Relaxed structures: Sb3Mo on amorphous SiO2

The learned potential PET-MAD made the oxide and the electrode by melting and quenching. DFT then relaxed the atoms toward forces of 0.1 eV/Å.

A periodic stack of oxide and electrode (Mo12O68Sb35Si34), relaxed in r2SCAN:
149
Lattice="10.5 0 0 0 10.5 0 0 0 26.3766" pbc="T T T"
Si 5.032 1.133 0.005
Si 1.879 7.372 0.09
O 1.401 5.825 0.238
O 6.161 7.732 0.182
O 3.603 1.794 0.314
Si 4.696 8.49 0.322
O 8.649 8.87 0.314
O 7.926 3.251 0.567
Si 2.428 2.634 1.026
Si 7.549 7.954 1.039
O 6.082 1.445 1.185
O 1.473 8.341 1.332
O 8.345 6.626 1.593
Si 7.433 2.154 1.723
O 1.413 1.675 1.833
O 4.342 8.643 1.886
O 8.526 0.985 2.067
O 3.078 3.698 2.08
O 7.018 8.711 2.358
Si 1.217 8.917 2.847
Si 5.512 8.809 2.95
O 10.135 9.409 2.857
Si 8.645 6.253 3.14
O 7.046 2.807 3.175
Si 9.207 0.187 3.334
Si 1.37 1.286 3.401
O 1.992 10.26 3.397
O 9.848 5.189 3.604
Si 3.18 3.685 3.708
O 5.482 10.249 3.655
O 7.272 5.745 3.842
O 1.816 7.71 3.777
O 10.336 1.215 3.943
O 5.282 7.587 3.95
O 2.189 2.458 4.194
O 4.661 3.283 4.201
O 9.269 7.374 4.213
O 2.833 5.183 4.263
O 8.055 10.316 4.453
Si 6.175 2.847 4.56
Si 2.367 6.631 4.868
Si 6.479 10.403 4.935
Si 9.98 6.102 5.023
O 6.223 1.434 5.399
Si 7.251 5.461 5.46
O 6.773 3.929 5.609
Si 5.216 7.66 5.553
O 0.949 6.287 5.672
O 3.598 7.282 5.782
O 5.92 9.152 5.908
O 8.791 5.609 6.047
O 6.186 6.495 6.151
Sb 2.927 0.401 6.989
Sb 0.123 0.939 7.224
Sb 1.266 3.485 8.006
Sb 3.835 2.501 8.586
Sb 3.123 9.078 9.293
Sb 0.231 8.955 9.355
Mo 1.543 0.928 9.611
Sb 9.359 1.767 10.071
Sb 10.206 4.535 10.252
Sb 5.56 0.05 10.802
Sb 8.217 9.185 11.193
Sb 3.021 2.159 11.545
Sb 4.177 7.102 11.607
Sb 6.74 3.029 11.719
Sb 1.154 7.699 11.969
Mo 0.446 0.1 12.054
Mo 3.069 9.799 12.116
Mo 0.473 2.713 12.18
Sb 7.779 6.785 12.456
Mo 8.486 1.038 12.618
Mo 5.65 8.84 13.108
Mo 4.954 1.304 13.211
Sb 8.873 3.719 13.617
Sb 4.831 4.131 13.705
Mo 1.958 1.195 13.949
Sb 1.642 4.517 13.855
Mo 8.843 9.197 14.018
Mo 1.265 9.129 14.34
Sb 3.473 7.425 14.412
Mo 9.973 1.21 14.679
Sb 10.162 6.766 14.839
Mo 4.072 10.088 14.814
Sb 6.903 0.431 14.943
Sb 6.863 7.636 15.299
Sb 4.142 2.244 15.954
Sb 6.374 4.751 16.046
Sb 1.23 2.988 16.267
Sb 9.346 9.756 16.715
Sb 1.922 10.473 16.738
Sb 8.308 2.074 16.863
Sb 1.113 7.643 17.109
Sb 3.918 6.311 17.154
Sb 5.117 8.959 17.276
Sb 8.364 5.681 19.264
Sb 0.612 5.031 19.503
O 2.956 9.568 20.131
O 2.977 1.929 20.296
O 4.268 4.425 20.326
O 7.458 0.281 20.419
Sb 9.138 3.24 20.46
O 4.652 7.173 20.486
O 9.574 8.998 20.57
Si 2.581 0.481 20.921
O 5.437 2.147 20.897
Si 4.153 8.7 20.866
O 0.97 0.431 21.047
Si 4.027 2.958 21.026
O 5.224 9.932 20.981
Si 6.138 0.751 21.26
Si 4.556 5.728 21.293
Si 8.229 9.64 21.281
Si 0.007 9.815 21.677
Sb 9.604 5.691 21.806
O 7.169 8.596 21.947
O 5.847 5.253 22.235
O 3.278 5.806 22.306
O 3.312 0.482 22.404
O 3.577 8.428 22.368
O 9.172 10.439 22.397
O 3.475 3.26 22.547
O 0.805 8.905 22.739
O 6.712 0.985 22.774
Si 3.732 9.703 23.344
Si 3.197 4.625 23.424
Si 6.565 8.485 23.473
O 5.317 9.54 23.775
Si 5.911 5.48 23.889
O 5.912 7.091 23.891
O 1.767 4.711 24.188
Si 7.05 1.48 24.272
O 8.053 2.75 24.294
O 7.951 8.621 24.287
Si 1.057 9.143 24.325
O 4.49 4.857 24.425
O 2.568 9.757 24.491
O 7.139 4.993 24.872
O 10.297 9.972 24.935
O 5.623 1.766 25.004
O 1.064 7.755 25.12
O 7.826 0.446 25.25
Si 8.741 9.629 25.266
Si 8.251 3.893 25.435
O 9.793 4.491 25.43
Si 0.933 4.618 25.603
O 3.478 7.584 26.129
O 4.835 10.029 26.219
O 1.501 3.28 26.274

A periodic stack of oxide and electrode (Mo12O68Sb35Si34), relaxed in r2SCAN:
149
Lattice="10.5 0 0 0 10.5 0 0 0 27.16" pbc="T T T"
O 0.991 6.063 0.102
O 3.226 0.21 0.285
O 2.223 3.763 0.798
O 4.864 8.743 1.034
O 9.597 7.712 1.231
Si 6.251 7.939 1.18
Si 0.088 6.444 1.405
O 7.397 9.015 1.531
Si 3.826 9.881 1.51
O 9.76 5.069 1.662
O 1.25 1.508 2.095
O 2.564 9.065 2.124
O 9.631 10.252 2.101
Si 1.988 2.976 2.218
Si 8.864 8.827 2.174
O 4.554 0.49 2.449
O 6.091 6.795 2.355
O 9.442 2.474 2.554
Si 10.299 1.083 2.747
O 1.017 6.921 2.659
Si 9.919 4.003 2.877
O 3.378 2.749 3.006
O 3.533 6.737 3.04
Si 2.295 7.795 3.089
O 1.022 3.885 3.16
Si 5.015 7.129 3.517
Si 4.111 1.459 3.658
O 8.634 8.261 3.689
O 5.133 8.768 3.808
O 9.155 4.736 4.066
O 0.01 0.631 4.307
O 5.34 2.061 4.548
O 3.138 0.582 4.607
O 2.165 8.468 4.56
O 8.075 2.083 4.775
O 5.26 6.816 5.118
O 6.804 4.335 5.182
Si 6.616 2.696 5.265
Si 8.383 8.147 5.294
Si 8.332 4.944 5.426
Si 5.382 8.46 5.417
Si 2.732 9.738 5.417
O 8.409 6.556 5.745
Si 10.405 0.001 5.799
O 6.93 8.764 5.8
O 9.524 9.128 5.928
O 4.131 9.221 6.159
Si 8.61 2.3 6.343
O 1.428 10.174 6.308
O 9.053 3.888 6.495
O 9.701 1.177 6.729
O 7.008 2.263 6.844
Sb 4.602 7.646 8.984
Sb 4.152 2.584 9.091
Sb 6.503 4.781 9.345
Sb 2.757 5.331 9.355
Sb 2.676 10.438 9.402
Sb 6.112 0.368 9.67
Sb 10.287 8.986 9.789
Sb 10.373 6.074 9.947
Sb 8.465 2.086 10.55
Mo 2.265 7.906 10.582
Sb 1.392 2.569 10.952
Sb 6.946 8.256 11.015
Mo 5.897 2.826 11.339
Mo 4.838 6.09 11.253
Mo 4.321 9.154 11.444
Mo 3.872 1.298 11.676
Mo 1.356 10.329 11.811
Sb 7.481 5.235 11.965
Mo 1.718 5.693 11.979
Mo 6.565 0.226 12.508
Sb 10.383 7.741 12.551
Sb 3.765 3.952 12.674
Sb 9.357 0.545 12.898
Mo 2.522 8.5 13.132
Sb 10.433 3.896 13.193
Mo 7.758 2.741 13.257
Sb 4.913 7.176 13.72
Mo 5.247 2.177 14.088
Sb 2.552 0.816 14.157
Mo 5.049 10.015 14.217
Sb 7.484 8.68 14.322
Sb 2.408 6.018 14.637
Sb 6.53 4.521 15.09
Sb 8.685 2.166 15.912
Sb 0.874 3.217 15.937
Sb 1.865 8.796 16.026
Sb 9.553 9.891 16.052
Sb 9.944 5.77 16.296
Sb 4.323 3.14 16.532
Sb 5.858 0.605 16.753
Sb 6.57 7.323 17.356
Sb 7.749 4.569 17.762
Sb 3.482 10.077 18
Sb 0.919 7.137 18.277
Sb 8.041 9.417 18.418
Sb 3.071 5.52 18.84
Sb 4.63 7.814 19.389
O 10.352 3.037 20.091
O 2.192 1.991 20.83
O 4.614 0.71 21.076
Si 0.603 1.976 21.134
O 5.802 5.422 21.083
O 0.056 0.445 21.226
O 10.247 8.171 21.315
Si 9.903 3.988 21.383
O 8.286 4.064 21.411
Si 3.601 1.932 21.59
O 4.373 3.324 21.669
O 10.441 5.509 21.657
Si 7.236 5.209 21.883
O 8.084 6.588 21.906
Si 9.683 6.871 22.129
Si 10.383 9.601 22.124
Si 4.98 4.66 22.323
O 0.178 2.949 22.408
Si 4.539 0.052 22.586
O 3.813 9.114 22.726
O 8.992 9.613 23
O 3.456 1.229 23.072
O 1.185 9.464 23.083
O 6.406 4.584 23.181
O 3.824 5.321 23.216
O 5.91 0.155 23.433
O 9.803 7.274 23.727
Si 2.543 8.903 23.746
O 2.439 7.335 24.123
Si 8.844 8.516 24.226
O 10.03 1.452 24.503
O 7.404 7.81 24.464
Si 3.498 6.182 24.558
O 4.888 6.906 24.991
Si 6.008 0.313 25.059
O 2.884 9.731 25.081
O 7.474 0.901 25.458
Si 6.147 7.783 25.493
O 9.245 9.458 25.506
Si 9.078 0.598 25.569
O 4.714 1.168 25.553
O 2 1.629 25.679
Si 0.455 2.098 25.733
O 2.849 5.203 25.694
O 5.785 9.345 25.692
Si 3.211 0.587 25.896
O 0.576 3.713 25.941
Si 1.668 4.68 26.707
O 9.931 1.307 26.814
O 6.576 7.199 26.941

A periodic stack of oxide and electrode (Mo12O68Sb35Si34), relaxed in r2SCAN:
149
Lattice="10.5 0 0 0 10.5 0 0 0 27.5993" pbc="T T T"
Si 2.786 5.521 0.075
O 0.471 2.251 0.389
Si 1.46 9.725 0.367
O 1.221 5.675 0.505
Si 0.16 6.91 0.496
O 0.949 8.274 0.806
O 3.627 4.702 1.215
O 6.128 8.521 1.155
Si 3.757 3.071 1.369
O 9.478 6.8 1.581
O 1.473 0.196 1.653
Si 1.054 1.757 1.838
O 5.027 2.451 2.144
O 2.402 2.598 2.128
O 6.844 0.415 2.29
Si 6.629 9.285 2.487
O 10.431 1.924 2.997
O 8.026 8.566 2.996
Si 6.115 1.677 3.062
Si 9.137 7.355 3.059
O 5.321 9.114 3.445
O 7.037 2.872 3.668
O 0.078 7.681 3.788
O 8.54 6.083 3.858
O 3.048 0.232 4.198
O 5.498 0.965 4.387
Si 10.215 2.401 4.548
O 10.253 4.034 4.517
Si 4.566 10.133 4.463
O 4.399 4.793 4.816
Si 9.262 5.227 5.028
O 2.033 5.949 4.962
Si 0.867 7.092 5.111
Si 7.419 3.061 5.249
O 0.948 1.696 5.334
O 8.768 2.061 5.301
Si 2.441 1.055 5.507
O 3.472 2.293 5.75
O 8.021 4.49 5.757
Si 3.426 5.735 5.818
O 1.568 8.355 5.814
Si 4.459 3.553 5.93
O 10.152 6.284 5.903
O 4.45 9.35 5.858
O 6.011 3.014 6.115
O 3.706 7.156 6.503
Si 3.028 8.778 6.54
O 2.443 10.478 6.713
O 3.658 4.551 7.011
Sb 0.143 3.978 8.506
Sb 0.071 10.025 8.497
Sb 7.682 6.636 8.615
Sb 2.45 8.569 9.09
Sb 3.496 1.908 9.644
Sb 8.089 4.05 9.732
Sb 5.253 7.348 10.051
Sb 0.697 1.808 10.271
Sb 1.234 6.021 10.383
Sb 9.206 8.326 10.392
Sb 6.735 9.871 10.377
Sb 3.594 4.415 11.142
Sb 3.355 10.177 11.521
Sb 9.261 4.655 12.379
Sb 6.301 5.735 12.392
Mo 0.019 7.078 12.625
Mo 5.432 8.711 12.638
Sb 6.414 0.767 13.165
Sb 2.884 7.182 13.222
Sb 0.63 9.737 13.156
Sb 2.773 2.166 13.515
Sb 7.941 7.967 13.546
Mo 1.536 4.643 13.703
Mo 4.157 4.575 13.924
Sb 9.061 0.88 14.435
Mo 5.368 6.93 14.776
Sb 4.121 9.831 14.904
Sb 6.803 4.233 15.079
Mo 4.98 2.215 15.201
Sb 10.332 6.386 15.308
Mo 1.766 8.553 15.36
Mo 6.731 9.48 15.425
Sb 0.085 3.355 15.695
Mo 2.658 5.982 15.744
Mo 2.835 3.122 16.141
Sb 9.902 9.579 16.603
Sb 7.167 1.343 16.92
Mo 4.921 5.142 16.883
Sb 1.746 0.667 16.984
Sb 7.247 7.196 16.966
Mo 4.375 7.907 16.961
Sb 1.84 7.753 17.995
Sb 4.729 2.429 18.128
Sb 2.367 4.813 18.306
Sb 6.07 9.435 18.412
Sb 6.729 4.559 18.838
Sb 4.543 6.447 19.399
O 7.813 1.556 20.367
O 10.188 2.617 20.844
O 10.256 10.446 20.887
Si 9.31 1.267 21.084
O 0.284 7.698 21.21
O 0.873 5.008 21.496
O 5.931 0.236 21.689
Si 7.05 1.413 21.846
Si 10.497 9.162 21.899
Si 0.158 3.624 22.015
Si 0.854 6.5 22.177
O 8.539 1.152 22.539
O 9.07 9.002 22.616
O 2.327 6.997 22.671
O 3.983 9.089 22.738
O 6.346 2.503 22.849
O 9.39 4.088 22.946
O 1.293 9.381 22.9
O 1.119 2.736 22.988
Si 5.276 10.014 23.012
Si 2.598 8.466 23.342
O 10.389 6.409 23.488
O 6.543 9.195 23.596
Si 8.138 9.121 23.91
O 4.822 0.717 24.01
Si 9.803 5.062 24.195
Si 5.705 2.064 24.301
Si 1.041 2.843 24.61
O 8.333 7.779 24.721
O 8.61 10.352 24.832
O 0.564 4.363 24.945
O 2.769 8.296 24.95
O 4.85 3.243 24.983
O 2.45 2.411 25.223
O 8.586 5.322 25.222
O 10.461 1.892 25.313
O 6.795 1.647 25.407
Si 8.496 6.785 25.942
Si 7.772 0.537 26.028
Si 3.594 3.219 26.007
O 5.077 8.435 26.235
O 3.039 4.702 26.295
Si 3.487 8.314 26.414
O 9.926 6.995 26.661
Si 10.305 1.343 26.82
O 7.114 9.812 26.815
O 7.247 7.071 26.922
O 0.444 10.358 26.879
O 8.722 1.282 27.088
Si 6.386 8.435 27.176
O 3.299 7 27.331
O 2.913 9.564 27.268
O 3.882 2.504 27.434

A periodic stack of oxide and electrode (Mo12O68Sb35Si34), relaxed in r2SCAN:
149
Lattice="10.5 0 0 0 10.5 0 0 0 26.7723" pbc="T T T"
O 6.203 5.139 0.149
Si 7.464 4.127 0.207
Si 4.667 5.555 0.457
O 2.775 2.191 0.704
O 0.209 2.921 0.666
O 8.832 4.863 0.66
O 8.779 9.699 1.004
O 0.841 5.44 1.236
O 7.231 2.929 1.277
Si 10.182 4.305 1.345
O 4.523 6.947 1.282
Si 3.508 8.206 1.293
O 4.051 4.405 1.399
Si 3.637 2.923 1.848
O 9.916 7.515 1.936
O 2.077 7.726 1.875
O 4.961 2.023 2.062
Si 0.83 6.761 2.186
O 4.112 9.392 2.204
Si 9.252 8.924 2.344
Si 6.442 2.417 2.597
O 9.894 4.112 2.936
O 2.681 3.092 3.139
O 7.911 8.814 3.236
O 10.398 9.655 3.222
O 7.29 1.238 3.365
O 6.212 3.573 3.726
O 0.813 6.212 3.724
O 7.151 6.295 3.664
O 0.549 1.55 3.798
Si 4.403 9.552 3.771
Si 6.99 7.866 4.138
O 4.806 0.56 4.225
Si 10.483 4.906 4.237
O 5.506 8.462 4.213
Si 1.69 2.591 4.3
Si 0.035 0.166 4.47
O 3.01 9.397 4.585
Si 7.733 1.078 4.952
O 0.983 3.876 4.992
O 9.089 0.287 5.142
O 9.248 5.347 5.185
Si 7.745 5.927 5.175
O 2.569 1.71 5.323
Si 6.461 3.446 5.331
O 7.838 2.595 5.521
Si 2.603 0.099 5.625
O 7.604 7.502 5.64
O 1.016 10.237 5.709
Si 5.116 0.941 5.8
O 6.626 0.331 5.907
O 6.714 4.919 5.927
O 5.255 2.559 5.992
O 3.92 0.194 6.648
Sb 10.273 0.147 8.675
Sb 4.632 7.937 8.789
Sb 8.035 8.406 8.911
Sb 4.378 5.102 9.197
Sb 7.615 5.465 9.325
Sb 1.791 8.374 9.293
Sb 7.619 0.983 9.521
Sb 1.288 2.442 9.484
Sb 0.218 5.975 9.47
Sb 4.004 0.764 10.357
Sb 9.308 3.348 10.711
Mo 6.146 9.293 10.727
Mo 1.432 10.408 11.046
Mo 5.892 6.7 11.224
Mo 9.189 9.679 11.331
Mo 8.589 7.188 11.536
Sb 3.05 5.955 11.593
Mo 0.724 7.501 11.793
Mo 3.671 8.716 11.855
Sb 6.325 4.283 12.599
Sb 7.132 0.863 12.715
Sb 10.209 1.455 12.813
Sb 10.057 5.092 12.887
Mo 6.554 8.706 13.042
Sb 3.412 0.777 13.136
Mo 1.176 9.66 13.411
Sb 3.527 3.847 13.643
Mo 4.777 6.622 13.711
Mo 7.664 6.229 13.887
Sb 9.188 8.626 13.93
Sb 1.93 7.199 14.343
Mo 4.047 8.987 14.467
Sb 7.57 1.387 15.667
Sb 6.256 7.819 15.674
Sb 0.329 0.34 15.883
Sb 7.166 4.323 16.039
Sb 9.754 6.027 15.953
Sb 4.278 4.965 16.122
Sb 4.75 0.696 16.217
Sb 2.344 2.133 17.043
Sb 2.747 8.477 17.332
Sb 10.269 8.404 17.669
Sb 6.846 7.981 18.427
Sb 6.302 0.305 18.628
Sb 1.982 0.119 19.053
Sb 4.19 7.451 19.581
O 4.856 4.024 19.79
Sb 4.31 10.109 20.633
O 2.538 2.399 20.842
O 7.397 3.335 20.807
O 10.232 3.375 20.832
Si 3.626 3.673 20.869
Si 5.979 4.136 21.037
O 2.305 4.695 20.989
O 8.939 1.153 21.246
Si 1.294 3.413 21.346
O 10.352 9.223 21.31
Si 8.804 2.767 21.444
O 6.362 5.658 21.472
O 8.559 7.071 21.647
Si 9.684 0.022 22.117
O 4.787 3.586 22.072
Si 9.53 8.183 22.295
Si 7.299 6.479 22.506
O 1.155 3.185 22.939
O 8.655 3.033 23.032
O 8.711 9.482 22.959
O 0.202 0.715 23.17
O 6.686 7.772 23.262
O 10.412 7.42 23.415
O 7.766 5.444 23.647
O 2.129 5.389 23.715
Si 1.126 4.21 24.167
Si 8.57 4.16 24.191
O 3.285 7.642 24.206
O 5 9.638 24.346
O 10.092 4.612 24.507
Si 6.328 8.655 24.57
Si 0.436 0.296 24.724
O 1.091 9.324 24.752
Si 2.669 6.322 24.899
Si 0.344 7.895 24.912
Si 4.146 8.55 25.221
O 9.539 0.287 25.527
O 7.785 3.575 25.476
O 1.797 3.719 25.537
O 7.368 9.475 25.451
O 1.38 1.258 25.561
O 1.311 6.842 25.647
O 5.507 7.678 25.599
O 9.535 8.119 25.822
O 3.725 5.649 25.906
Si 8.79 9.519 26.176
Si 1.514 2.51 26.552
O 3.344 8.861 26.582

A periodic stack of oxide and electrode (Mo12O68Sb35Si34), relaxed in r2SCAN:
149
Lattice="10.5 0 0 0 10.5 0 0 0 27.5222" pbc="T T T"
O 5.754 4.051 0.045
Si 0.788 5.728 0.263
O 1.43 1.44 0.452
Si 0.49 2.781 0.61
O 4.707 7.669 0.742
O 7.453 9.28 0.695
O 1.016 4.266 0.941
O 0.944 9.382 0.992
O 0.314 6.822 1.367
Si 5.675 4.761 1.487
O 6.911 5.879 1.603
O 4.183 5.36 1.736
O 9.902 2.523 1.792
Si 4.017 6.97 2.021
Si 1.033 8.128 2.026
Si 7.536 9.703 2.219
O 6.297 0.284 2.32
O 2.55 7.61 2.278
O 9.005 10.327 2.528
O 6.284 3.95 2.8
Si 7.411 5.173 3.02
O 8.948 4.67 3.052
Si 9.703 3.25 3.229
O 4.874 7.242 3.332
O 7.316 8.474 3.253
O 0.311 8.667 3.4
Si 5.568 0.484 3.722
Si 10.077 10.098 3.736
O 0.782 0.707 3.91
O 4.177 1.27 3.99
O 0.662 3.324 3.986
Si 6.235 7.582 4.125
O 8.775 2.349 4.194
O 7.096 6.161 4.24
O 5.301 9.524 4.382
O 6.639 1.183 4.707
Si 0.991 2.01 4.903
O 9.173 10.359 5.098
Si 8.955 1.446 5.539
Si 3.759 1.216 5.591
O 2.404 2.055 5.661
O 5.818 7.747 5.725
O 10.405 1.916 6.112
Si 5.11 9.225 6.065
O 3.697 10.164 6.139
Si 6.404 1.198 6.315
O 4.955 1.936 6.488
O 7.866 1.755 6.732
O 6.242 10.169 6.818
Sb 8.318 6.728 7.342
Sb 0.503 7.799 7.48
Sb 2.885 5.47 8.277
Sb 5.549 4.524 8.433
Sb 4.778 7.681 8.377
Sb 9.75 10.133 8.509
Sb 8.981 4.769 9.185
Sb 3.599 0.306 9.825
Mo 6.904 6.595 9.85
Mo 9.692 7.431 9.845
Sb 2.061 2.758 9.884
Sb 7.563 9.255 10.21
Sb 5.784 2.321 10.496
Sb 0.856 9.583 10.782
Mo 4.032 4.603 10.856
Sb 1.243 5.856 10.916
Sb 4.577 7.306 11.32
Sb 6.734 4.689 11.823
Sb 9.463 2.558 11.997
Mo 3.544 1.934 12.191
Sb 8.581 7.309 12.324
Mo 3.461 9.541 12.254
Mo 1.601 3.599 12.476
Mo 1.167 0.8 12.871
Sb 5.708 0.552 13.155
Mo 2.454 6.225 13.325
Sb 8.96 0.083 13.438
Sb 4.301 4.256 13.679
Sb 10.276 5.215 13.727
Sb 1.348 8.608 13.768
Sb 4.639 7.769 14.521
Mo 3.399 10.42 14.559
Mo 9.953 2.496 14.739
Sb 2.277 2.396 14.958
Sb 7.248 2.455 15.35
Mo 0.582 0.112 15.38
Sb 8.413 5.021 16.045
Sb 1.732 6.057 16.093
Mo 2.5 8.739 16.432
Sb 10.11 8.306 16.717
Sb 4.645 0.208 17.063
Sb 4.356 6.354 17.119
Sb 9.063 1.133 17.168
Sb 0.025 3.699 17.286
Sb 1.875 0.68 17.787
Sb 4.143 8.521 18.893
Sb 1.172 8.739 19.054
O 8.923 3.907 20.357
O 0.815 5.252 20.739
O 0.878 2.517 20.79
Si 10.466 3.856 20.994
O 2.057 0.081 21.76
Si 8.319 4.238 21.887
O 2.107 7.685 21.875
Si 1.141 1.446 22.016
O 8.206 5.852 22.019
Si 1.49 6.132 21.988
O 9.184 8.28 22.045
O 10.152 0.701 22.154
O 6.976 3.525 22.431
O 9.786 3.791 22.531
O 2.627 5.072 22.479
Si 1.945 9.166 22.632
Si 9.631 9.729 22.712
Si 9.203 6.838 22.844
O 0.237 6.334 22.967
O 1.905 2.464 23.124
O 4.419 3.26 23.302
O 0.509 9.225 23.426
O 8.222 10.061 23.4
Si 2.875 3.784 23.465
Si 5.991 2.992 23.64
O 2.998 9.375 23.833
O 6.331 1.405 23.864
O 8.721 6.724 24.378
Si 7.614 0.603 24.452
O 8.821 1.643 24.805
O 2.636 4.536 24.923
O 6.333 3.749 25.011
O 2.102 7.324 25.059
Si 2.548 8.896 25.323
Si 2.816 5.977 25.687
O 7.335 10.255 25.798
O 4.388 6.337 25.877
Si 8.902 6.428 25.96
O 1.491 9.909 26.046
O 6.328 7.947 26.213
O 3.875 8.925 26.223
Si 9.137 1.872 26.373
O 7.817 5.31 26.418
Si 6.959 3.94 26.485
O 10.303 5.816 26.502
O 8.83 7.948 26.548
O 10.317 2.931 26.654
Si 4.827 7.697 26.666
Si 7.532 8.903 26.683
O 7.792 2.604 26.942
O 9.736 0.466 27.018
O 2.266 5.997 27.205
Si 0.793 0.029 27.389

A periodic stack of oxide and electrode (Mo12O68Sb35Si34), relaxed in r2SCAN:
149
Lattice="10.5 0 0 0 10.5 0 0 0 25.2349" pbc="T T T"
Si 6.192 9.875 0.018
Si 6.072 4.666 0.324
O 8.438 2.387 0.491
Si 3.326 5.785 0.453
O 2.459 4.444 0.819
Si 3.518 0.081 0.946
O 4.835 5.484 0.903
O 4.864 9.639 0.921
Si 10.339 6.956 0.961
O 8.721 7.142 0.992
O 7.456 9.782 1.004
O 0.109 5.363 1.051
O 0.387 2.678 1.276
O 2.87 7.091 1.255
O 2.239 9.663 1.287
O 7.272 4.838 1.403
Si 1.046 4.157 1.56
Si 9.405 2.159 1.767
Si 7.882 6.2 2.008
O 3.615 1.246 2.079
O 0.588 7.802 2.145
Si 2.15 8.265 2.081
O 9.273 0.605 2.315
Si 7.779 10.406 2.456
O 6.819 1.182 2.686
O 6.676 7.032 2.684
O 8.907 3.146 2.942
O 9.028 5.912 3.099
O 1.152 4.181 3.179
O 5.119 3.04 3.441
O 2.93 8.578 3.486
Si 3.923 1.872 3.556
O 7.429 9.336 3.648
O 2.922 6.075 3.894
Si 6.223 1.922 3.993
Si 6.773 7.876 4.061
O 2.543 2.267 4.304
O 4.957 0.952 4.495
Si 1.337 3.329 4.55
Si 3.607 7.48 4.49
Si 8.895 3.151 4.556
O 5.218 7.788 4.644
Si 9.139 6.115 4.684
O 7.496 2.345 4.936
O 10.408 2.613 4.95
O 0.202 6.502 5.015
O 7.915 7.172 5.035
Si 1.787 6.043 5.139
O 8.763 4.621 5.22
O 1.73 4.486 5.643
O 2.681 7.255 5.876
Sb 1.478 1.441 7.939
Sb 4.318 2.303 7.959
Sb 9.3 8.078 8.029
Sb 8.821 5.243 8.202
Sb 6.505 8.877 8.502
Sb 6.064 6.022 8.7
Sb 3.016 9.486 8.801
Sb 3.573 4.794 8.951
Sb 7.247 1.418 9.615
Sb 10.235 0.256 10.199
Sb 0.616 3.313 10.157
Mo 2.89 1.331 10.371
Sb 0.153 7.688 10.527
Mo 5.031 2.645 10.653
Mo 5.146 10.063 10.659
Sb 8.094 4.888 10.925
Sb 3.871 7.431 11.102
Mo 5.333 5.038 11.312
Mo 2.144 9.498 11.499
Mo 9.034 2.296 11.758
Sb 7.255 8.606 11.858
Mo 6.944 0.728 12.347
Mo 1.211 1.276 12.281
Sb 2.949 3.527 12.391
Mo 9.017 6.838 12.594
Sb 1.184 5.979 12.768
Mo 4.59 1.387 12.967
Mo 4.757 9.129 13.056
Sb 6.557 3.355 13.243
Sb 0.15 8.905 13.396
Sb 9.439 4.346 13.663
Sb 4.93 6.376 13.788
Sb 9.233 0.939 14.125
Mo 2.578 7.79 14.234
Sb 2.667 0.041 14.295
Sb 6.603 9.751 14.949
Sb 8.676 7.297 15.268
Sb 4.165 2.686 15.494
Sb 1.817 5.198 15.902
Sb 5.854 4.97 16.303
Sb 9.457 4.628 16.518
Sb 0.978 8.283 16.474
Sb 4.173 7.96 16.585
Sb 1.614 0.86 16.801
Sb 6.041 1.15 17.012
Sb 3.602 5.611 18.082
Sb 3.833 10.259 18.217
O 7.088 9.668 19.508
O 8.882 1.12 19.783
O 6.219 6.846 19.933
O 1.252 1.457 19.968
O 3.852 2.22 20.232
O 6.409 1.827 20.282
Si 7.444 0.578 20.352
Si 6.594 8.362 20.394
O 0.861 5.23 20.502
Si 10.231 1.474 20.606
O 5.399 4.319 20.663
Si 5.228 2.722 20.943
Si 2.522 1.719 21
Si 6.024 5.732 21.177
O 10.042 2.974 21.258
O 5.534 9.077 21.456
Si 0.774 3.982 21.612
O 7.724 8.171 21.595
O 10.339 0.271 21.662
Si 1.118 6.297 21.747
O 2.619 6.851 21.679
O 7.466 5.295 21.801
O 2.038 3.005 21.874
O 7.471 0.196 21.964
O 2.885 0.471 21.971
O 0.168 7.558 22.084
O 5.086 6.517 22.256
Si 6.854 9.263 22.475
O 5.038 2.452 22.55
O 0.829 5.078 22.84
Si 3.694 7.118 22.86
Si 10.286 0.072 23.243
O 7.434 2.476 23.306
Si 7.999 5.349 23.335
O 3.52 8.698 23.307
Si 2.78 10.159 23.375
Si 9.874 7.791 23.486
O 8.681 6.756 23.588
O 9.298 9.324 23.588
O 1.211 10.017 23.722
O 9.903 1.523 23.846
O 9.071 4.204 23.825
Si 5.947 2.23 23.871
O 6.494 8.884 23.995
O 3.319 6.17 24.119
Si 8.778 2.644 24.165
O 6.647 5.315 24.207
O 5.98 0.764 24.491
O 3.333 0.56 24.63
O 0.347 7.518 24.761
O 5.584 3.185 25.131
